Relaxed crystal structures

CaFe12O19 (P63/mmc), relaxed in r2SCAN+U:
{"group": "P6_3/mmc", "cell": {"a": 5.897, "c": 22.916}, "sites": [["Ca", "2d", "2/3", "1/3", 0.25], ["Fe", "2a", 0, 0, 0], ["Fe", "2b", 0, 0, 0.25], ["Fe", "4f", "1/3", "2/3", 0.0272], ["Fe", "4f", "1/3", "2/3", 0.1914], ["Fe", "12k", 0.169, 0.338, 0.89], ["O", "4e", 0, 0, 0.1526], ["O", "4f", "1/3", "2/3", 0.9443], ["O", "6h", 0.1819, 0.3638, 0.25], ["O", "12k", 0.1571, 0.3142, 0.0529], ["O", "12k", 0.5059, 0.0118, 0.1529]]}

Fe2O3 (C2/m), relaxed in HSE06:
{"group": "C2/m", "cell": {"a": 10.22, "b": 5.934, "c": 14.319, "beta": 90.62}, "sites": [["Fe", "4i", 0.3509, 0, 0.3401], ["Fe", "4i", 0.1677, 0, 0.1632], ["Fe", "8j", 0.9214, 0.2449, 0.161], ["Fe", "4f", 0.25, 0.25, 0.5], ["Fe", "4i", -0.0014, 0, 0.3775], ["Fe", "4i", 0.3232, 0, 0.7079], ["Fe", "4i", 0.6674, 0, 0.047], ["O", "4i", 0.0038, 0, 0.2429], ["O", "4i", 0.3192, 0, 0.5809], ["O", "4i", 0.6636, 0, 0.9127], ["O", "4i", 0.8357, 0, 0.0946], ["O", "4i", 0.1776, 0, 0.4177], ["O", "4i", 0.5031, 0, 0.7509], ["O", "8j", 0.0858, 0.2495, 0.0952], ["O", "8j", 0.4058, 0.2513, 0.4144], ["O", "8j", 0.7389, 0.231, 0.7528]]}

Fe11O16 (R-3m), relaxed in r2SCAN+U:
{"group": "R-3m", "cell": {"a": 5.953, "c": 28.763}, "sites": [["Fe", "3b", 0, 0, 0.5], ["Fe", "18h", 0.1618, 0.8382, 0.0801], ["Fe", "6c", 0, 0, 0.1895], ["Fe", "6c", 0, 0, 0.3108], ["O", "6c", 0, 0, 0.1234], ["O", "6c", 0, 0, 0.3773], ["O", "18h", 0.8321, 0.1679, 0.0475], ["O", "18h", 0.8436, 0.1564, 0.542]]}

CaFe10O16 (C2221), relaxed in r2SCAN+U:
{"group": "C222_1", "cell": {"a": 11.843, "b": 12.101, "c": 8.456}, "sites": [["Ca", "4a", 0.6265, 0, 0], ["Fe", "8c", 0.8742, 0.8728, 0.8673], ["Fe", "8c", 0.6317, 0.1233, 0.3777], ["Fe", "8c", 0.7619, 0.1285, 0.7527], ["Fe", "8c", 0.3825, 0.2559, 0.4942], ["Fe", "4a", 0.1147, 0, 0], ["Fe", "4b", 0, 0.3705, 0.25], ["O", "8c", 0.8743, 0.2589, 0.2614], ["O", "8c", 0.2381, 0.1253, 0.9888], ["O", "8c", 0.856, 1.0026, 0.2605], ["O", "8c", 0.0094, 0.1224, 0.0208], ["O", "8c", 0.7531, 0.1389, 0.9851], ["O", "8c", 0.4982, 0.1403, 0.9913], ["O", "8c", 0.3792, 0.9859, 0.2323], ["O", "8c", 0.3616, 0.2406, 0.2653]]}

Fe2O3 (P-1), relaxed in r2SCAN+U:
{"group": "P-1", "cell": {"a": 5.928, "b": 8.361, "c": 10.257, "alpha": 114.43, "beta": 106.55, "gamma": 90.79}, "sites": [["Fe", "2i", 0.6862, 0.6785, 0.3411], ["Fe", "2i", 0.1473, 0.1458, 0.3245], ["Fe", "1e", 0.5, 0.5, 0], ["Fe", "2i", 0.3221, 0.3182, 0.1598], ["Fe", "2i", 0.8347, 0.32, 0.1614], ["Fe", "1f", 0.5, 0, 0.5], ["Fe", "2i", 0.2517, 0.6226, 0.5036], ["Fe", "2i", 0.9089, 0.2972, 0.8343], ["Fe", "2i", 0.5762, 0.9622, 0.1749], ["O", "2i", 0.1615, 0.4054, 0.3211], ["O", "2i", 0.8151, 0.0787, 0.6689], ["O", "2i", 0.4963, 0.7408, 0.9935], ["O", "2i", 0.3347, 0.1012, 0.1819], ["O", "2i", 0.9826, 0.7314, 0.5025], ["O", "2i", 0.6455, 0.4276, 0.8344], ["O", "2i", 0.8313, 0.0988, 0.1801], ["O", "2i", 0.5143, 0.755, 0.4994], ["O", "2i", 0.1811, 0.4227, 0.8325], ["O", "2i", 0.0026, 0.2743, 0.0139], ["O", "2i", 0.6501, 0.906, 0.3371], ["O", "2i", 0.3437, 0.5795, 0.6794]]}
